Relaxed crystal structures

GdAlI (P-3m1), relaxed in r2SCAN+rVV10:
{"group": "P-3m1", "cell": {"a": 4.283, "c": 11.486}, "sites": [["Gd", "2c", 0, 0, 0.1794], ["Al", "2d", "1/3", "2/3", 0.0136], ["I", "2d", "1/3", "2/3", 0.6477]]}

LaOsI (P-3m1), relaxed in r2SCAN+rVV10:
{"group": "P-3m1", "cell": {"a": 4.268, "c": 12.031}, "sites": [["La", "2c", 0, 0, 0.1749], ["Os", "2d", "1/3", "2/3", 0.0089], ["I", "2d", "1/3", "2/3", 0.6413]]}

LaIrI (P-3m1), relaxed in r2SCAN+rVV10:
{"group": "P-3m1", "cell": {"a": 4.368, "c": 11.533}, "sites": [["La", "2c", 0, 0, 0.1652], ["Ir", "2d", "1/3", "2/3", 0.0029], ["I", "2d", "1/3", "2/3", 0.6463]]}

YIrI (P-3m1), relaxed in r2SCAN+rVV10:
{"group": "P-3m1", "cell": {"a": 4.275, "c": 11.081}, "sites": [["Y", "2c", 0, 0, 0.1613], ["Ir", "2d", "1/3", "2/3", 0.0045], ["I", "2d", "1/3", "2/3", 0.6544]]}

HfOI (Pmmn), relaxed in r2SCAN+rVV10:
{"group": "Pmmn", "origin": 2, "cell": {"a": 3.711, "b": 4.306, "c": 8.672}, "sites": [["Hf", "2b", 0.25, 0.75, 0.0666], ["O", "2a", 0.25, 0.25, 0.0635], ["I", "2a", 0.25, 0.25, 0.6751]]}

LaRuI (P63/mmc), relaxed in r2SCAN+rVV10:
{"group": "P6_3/mmc", "cell": {"a": 4.283, "c": 23.798}, "sites": [["La", "4e", 0, 0, 0.1641], ["Ru", "2c", "1/3", "2/3", 0.25], ["Ru", "2d", "1/3", "2/3", 0.75], ["I", "4f", "1/3", "2/3", 0.0713]]}

LaIrI (P63/mmc), relaxed in r2SCAN+rVV10:
{"group": "P6_3/mmc", "cell": {"a": 4.363, "c": 23.153}, "sites": [["La", "4e", 0, 0, 0.1674], ["Ir", "2c", "1/3", "2/3", 0.25], ["Ir", "2d", "1/3", "2/3", 0.75], ["I", "4f", "1/3", "2/3", 0.073]]}
